Tetragonal Ba2Mg5Si3 from first principles

Ba2Mg5Si3 was built from Sr2Mg5Si3 (P4mm; itself a constructed crystal) by replacing Sr by Ba.

How was it computed?
Structure relaxed by r2SCAN in the program VASP. Relaxed separately: PBEsol (VASP) and the machine-learned potential PET-MAD-S 1.6.

Computing times, on virtual CPUs of a shared Intel Xeon server
Method | k-points | One run
r2SCAN (VASP) | 7×7×3 | 4.7 min on 1 CPU
PBEsol (VASP) | 7×7×3 | 1.8 min on 1 CPU
PET-MAD-S 1.6 | n/a | under 1 s on 1 CPU
One run is the wall time to compute the 10-atom cell from scratch, at fixed geometry with those k-points, plus any analysis of its bands, orbitals and charges, which differs between methods.

Optical values are for the mean permittivity over polarisations, from direct transitions, broadened by 0.1 eV or more, and lack excitons, local fields and phonons. They have a k-mesh of their own (12×12×6), which can leave them a few per cent off. Free electrons have Gaussian fillings of 0.2 eV here, and an assumed damping of 0.1 eV. In tests on known metals, the reflectance of orange or red light was typically 5 points off, but up to 30 in coloured ones such as copper and gold. In tests on known crystals, the index and extinction at 193 nm were typically 0.1 off, and at times 0.6.

Where are the atoms?
data_Ba2Mg5Si3
_symmetry_space_group_name_H-M 'P4mm'
_symmetry_Int_Tables_number 99
_cell_length_a 4.646
_cell_length_b 4.646
_cell_length_c 11.817
_cell_angle_alpha 90
_cell_angle_beta 90
_cell_angle_gamma 90
loop_
_atom_site_label
_atom_site_fract_x
_atom_site_fract_y
_atom_site_fract_z
Mg1 0 0 0.5949
Mg2 0 0.5 0.2344
Mg3 0 0.5 0.7632
Si1 0 0 0.3632
Si2 0.5 0.5 0.1036
Si3 0.5 0.5 0.8957
Ba1 0 0 0.0036
Ba2 0.5 0.5 0.4713

What is known of its stability?
At 0 K, PET-MAD-S 1.6 finds no imaginary vibration in a supercell of 40 atoms.

What does the calculation predict?
Formation energy (eV/atom): r2SCAN gives −0.325, PBEsol gives −0.310, PET-MAD-S 1.6 gives −0.336
Volume per atom (Å³): r2SCAN gives 25.51, PBEsol gives 24.88, PET-MAD-S 1.6 gives 25.50
Reflectance at 589 nm (%): r2SCAN gives 47.2, PBEsol gives 52.7
Refractive index at 589 nm: r2SCAN gives 3.70, PBEsol gives 3.84
Extinction coefficient at 193 nm: r2SCAN gives 1.79, PBEsol gives 1.78
Bulk modulus (GPa): PET-MAD-S 1.6 gives 41

It has no band gap in r2SCAN, and the states at the Fermi level are mainly Si p and Mg p.